Relaxed surfaces of YZr3N4 (Pm-3m)

Miller indices refer to the conventional cell with roughly a = 4.7 Å. A slab's termination, or an adsorbate's site, needn't be the most stable one. Unless it was free, the lattice is the bulk crystal's, which may come from another functional.

A (100) slab (8 N, 2 Y and 6 Zr atoms), relaxed in r2SCAN with the first 8 atoms held:
16
Lattice="4.6527 0 0 0 4.6527 0 0 0 22.279" pbc="T T F"
Y 0 0 6.298
N 2.326 0 6.471
N 0 2.326 6.471
Zr 2.326 2.326 6.594
N 0 0 8.726
Zr 2.326 0 8.726
Zr 0 2.326 8.726
N 2.326 2.326 8.726
Zr 2.326 2.326 10.987
Y 0 0 11.07
N 2.326 0 11.13
N 0 2.326 11.13
Zr 2.326 0 13.276
Zr 0 2.326 13.276
N 2.326 2.326 13.346
N 0 0 13.47

A (100) slab (8 N, 2 Y and 6 Zr atoms), relaxed in r2SCAN with the first 8 atoms held:
16
Lattice="4.6527 0 0 0 4.6527 0 0 0 22.279" pbc="T T F"
N 0 0 6.322
N 2.326 2.326 6.419
Zr 2.326 0 6.527
Zr 0 2.326 6.527
Y 0 0 8.726
N 2.326 0 8.726
N 0 2.326 8.726
Zr 2.326 2.326 8.726
Zr 2.326 0 11.026
Zr 0 2.326 11.026
N 0 0 11.144
N 2.326 2.326 11.055
Zr 2.326 2.326 13.177
N 2.326 0 13.302
N 0 2.326 13.302
Y 0 0 13.491

A (100) slab with H added as an adsorbate (1 H, 16 N, 4 Y and 12 Zr atoms), relaxed in r2SCAN with the first 16 atoms held:
33
Lattice="4.6527 4.6527 0 -4.6527 4.6527 0 0 0 22.279" pbc="T T F"
N 0 0 6.322
N 0 4.653 6.322
N -2.326 2.326 6.419
N 2.326 2.326 6.419
Zr 0 2.326 6.527
Zr -2.326 4.653 6.527
Zr 2.326 4.653 6.527
Zr 0 6.979 6.527
Y 0 0 8.726
Zr -2.326 2.326 8.726
N 0 2.326 8.726
Zr 2.326 2.326 8.726
N -2.326 4.653 8.726
Y 0 4.653 8.726
N 2.326 4.653 8.726
N 0 6.979 8.726
Zr 0.039 2.327 11.023
Zr 2.326 4.615 11.023
Zr -2.326 4.692 11.025
Zr -0.039 6.98 11.024
N -0.001 0.001 11.147
N 2.327 2.327 11.072
N 0 4.653 11.147
N 2.325 6.978 11.074
Zr -2.326 2.327 13.148
N -0.026 2.327 13.266
Zr 2.324 2.33 13.34
N -2.327 4.62 13.26
N 2.326 4.676 13.269
N 0.03 6.98 13.263
Y -4.652 4.652 13.517
Y -0.002 4.654 13.517
H -2.311 6.95 15.317

A (100) slab with H added as an adsorbate (1 H, 16 N, 4 Y and 12 Zr atoms), relaxed in r2SCAN with the first 16 atoms held:
33
Lattice="4.6527 4.6527 0 -4.6527 4.6527 0 0 0 22.279" pbc="T T F"
Y 0 0 6.298
Y 0 4.653 6.298
N 0 2.326 6.471
N -2.326 4.653 6.471
N 2.326 4.653 6.471
N 0 6.979 6.471
Zr -2.326 2.326 6.594
Zr 2.326 2.326 6.594
N 0 0 8.726
N -2.326 2.326 8.726
Zr 0 2.326 8.726
N 2.326 2.326 8.726
Zr -2.326 4.653 8.726
N 0 4.653 8.726
Zr 2.326 4.653 8.726
Zr 0 6.979 8.726
Zr -2.288 2.326 10.998
Zr 2.288 2.326 10.998
Y 0 0.016 11.068
N 0 2.326 11.094
Y 0 4.637 11.068
N -2.326 4.653 11.167
N 2.326 4.653 11.167
N 0 6.979 11.165
Zr -2.326 4.653 13.307
Zr 2.326 4.653 13.307
N -2.319 6.979 13.323
Zr 0 6.979 13.274
N 2.319 6.979 13.323
N 0 4.675 13.443
N 0 9.283 13.443
Zr 0 2.326 13.51
H 0 2.326 15.427

A (100) slab with Cl added as an adsorbate (1 Cl, 16 N, 4 Y and 12 Zr atoms), relaxed in r2SCAN with the first 16 atoms held:
33
Lattice="4.6527 4.6527 0 -4.6527 4.6527 0 0 0 22.279" pbc="T T F"
N 0 0 6.322
N 0 4.653 6.322
N -2.326 2.326 6.419
N 2.326 2.326 6.419
Zr 0 2.326 6.527
Zr -2.326 4.653 6.527
Zr 2.326 4.653 6.527
Zr 0 6.979 6.527
Y 0 0 8.726
Zr -2.326 2.326 8.726
N 0 2.326 8.726
Zr 2.326 2.326 8.726
N -2.326 4.653 8.726
Y 0 4.653 8.726
N 2.326 4.653 8.726
N 0 6.979 8.726
Zr 0.026 2.326 11.019
Zr 2.326 4.626 11.019
Zr -2.326 4.679 11.019
Zr -0.026 6.979 11.019
N 0 0 11.147
N -2.326 2.326 11.081
N 2.326 2.326 11.103
N 0 4.653 11.147
N -0.029 2.327 13.249
N -2.326 4.624 13.249
N 2.327 4.681 13.249
N 0.028 6.979 13.249
Zr 2.325 6.977 13.155
Zr 2.33 2.33 13.319
Y 0.002 0.002 13.526
Y -0.001 4.652 13.526
Cl 2.326 2.326 15.842

A (100) slab with Cl added as an adsorbate (1 Cl, 16 N, 4 Y and 12 Zr atoms), relaxed in r2SCAN with the first 16 atoms held:
33
Lattice="4.6527 4.6527 0 -4.6527 4.6527 0 0 0 22.279" pbc="T T F"
N 0 0 6.322
N 0 4.653 6.322
N -2.326 2.326 6.419
N 2.326 2.326 6.419
Zr 0 2.326 6.527
Zr -2.326 4.653 6.527
Zr 2.326 4.653 6.527
Zr 0 6.979 6.527
Y 0 0 8.726
Zr -2.326 2.326 8.726
N 0 2.326 8.726
Zr 2.326 2.326 8.726
N -2.326 4.653 8.726
Y 0 4.653 8.726
N 2.326 4.653 8.726
N 0 6.979 8.726
Zr 0 2.303 11.039
Zr -2.35 4.653 11.039
Zr 2.35 4.653 11.039
Zr 0 7.003 11.039
N 0 0 11.108
N -2.326 2.326 11.08
N 2.326 2.326 11.08
N 0 4.653 11.138
Zr -2.326 2.326 13.19
Zr 2.326 2.326 13.19
N 0 2.331 13.264
N -2.322 4.653 13.264
N 2.322 4.653 13.264
N 0 6.974 13.264
Y 0 4.653 13.508
Y 0 0 13.749
Cl 0 0 16.281

A (100) slab (16 N, 4 Y and 12 Zr atoms), relaxed in HSE06+D4 with the first 16 atoms held:
32
Lattice="4.6527 4.6527 0 -4.6527 4.6527 0 0 0 22.279" pbc="T T F"
N 0 0 6.322
N 0 4.653 6.322
N -2.326 2.326 6.419
N 2.326 2.326 6.419
Zr 0 2.326 6.527
Zr -2.326 4.653 6.527
Zr 2.326 4.653 6.527
Zr 0 6.979 6.527
Y 0 0 8.726
Zr -2.326 2.326 8.726
N 0 2.326 8.726
Zr 2.326 2.326 8.726
N -2.326 4.653 8.726
Y 0 4.653 8.726
N 2.326 4.653 8.726
N 0 6.979 8.726
Zr 0 2.326 10.943
Zr -2.326 4.653 10.943
Zr 2.326 4.653 10.943
Zr 0 6.979 10.943
N 0 0 11.105
N -2.326 2.326 11.071
N 2.326 2.326 11.071
N 0 4.653 11.105
Zr -2.326 2.326 13.106
Zr 2.326 2.326 13.106
N 0 2.326 13.25
N -2.326 4.653 13.25
N 2.326 4.653 13.25
N 0 6.979 13.25
Y 0 0 13.382
Y 0 4.653 13.382

A (100) slab with H added as an adsorbate (1 H, 16 N, 4 Y and 12 Zr atoms), relaxed in HSE06+D4 with the first 16 atoms held:
33
Lattice="4.6527 4.6527 0 -4.6527 4.6527 0 0 0 22.279" pbc="T T F"
N 0 0 6.322
N 0 4.653 6.322
N -2.326 2.326 6.419
N 2.326 2.326 6.419
Zr 0 2.326 6.527
Zr -2.326 4.653 6.527
Zr 2.326 4.653 6.527
Zr 0 6.979 6.527
Y 0 0 8.726
Zr -2.326 2.326 8.726
N 0 2.326 8.726
Zr 2.326 2.326 8.726
N -2.326 4.653 8.726
Y 0 4.653 8.726
N 2.326 4.653 8.726
N 0 6.979 8.726
Zr 0.031 2.327 10.962
Zr 2.326 4.622 10.961
Zr -2.326 4.683 10.963
Zr -0.03 6.98 10.962
N 0 0.001 11.116
N -2.326 2.326 11.057
N 2.327 2.327 11.052
N 0 4.653 11.116
Zr -2.326 2.326 13.089
N -0.032 2.328 13.203
N -2.325 4.614 13.199
N 2.327 4.681 13.205
N 0.035 6.981 13.201
Zr 2.326 2.336 13.256
Y -4.649 4.654 13.427
Y -0.002 4.655 13.427
H -2.32 6.951 15.226

A (100) slab with Cl added as an adsorbate (1 Cl, 16 N, 4 Y and 12 Zr atoms), relaxed in HSE06+D4 with the first 16 atoms held:
33
Lattice="4.6527 4.6527 0 -4.6527 4.6527 0 0 0 22.279" pbc="T T F"
N 0 0 6.322
N 0 4.653 6.322
N -2.326 2.326 6.419
N 2.326 2.326 6.419
Zr 0 2.326 6.527
Zr -2.326 4.653 6.527
Zr 2.326 4.653 6.527
Zr 0 6.979 6.527
Y 0 0 8.726
Zr -2.326 2.326 8.726
N 0 2.326 8.726
Zr 2.326 2.326 8.726
N -2.326 4.653 8.726
Y 0 4.653 8.726
N 2.326 4.653 8.726
N 0 6.979 8.726
Zr 0.021 2.326 10.961
Zr 2.326 4.631 10.962
Zr -2.326 4.674 10.961
Zr -0.021 6.979 10.962
N 0 0 11.115
N -2.326 2.326 11.057
N 2.326 2.326 11.075
N 0 4.653 11.115
Zr -2.326 2.327 13.092
N -0.032 2.326 13.19
Zr 2.326 2.326 13.241
N -2.327 4.621 13.19
N 2.326 4.683 13.192
N 0.03 6.979 13.192
Y 0 0 13.434
Y -0.001 4.652 13.434
Cl 2.321 2.321 15.751
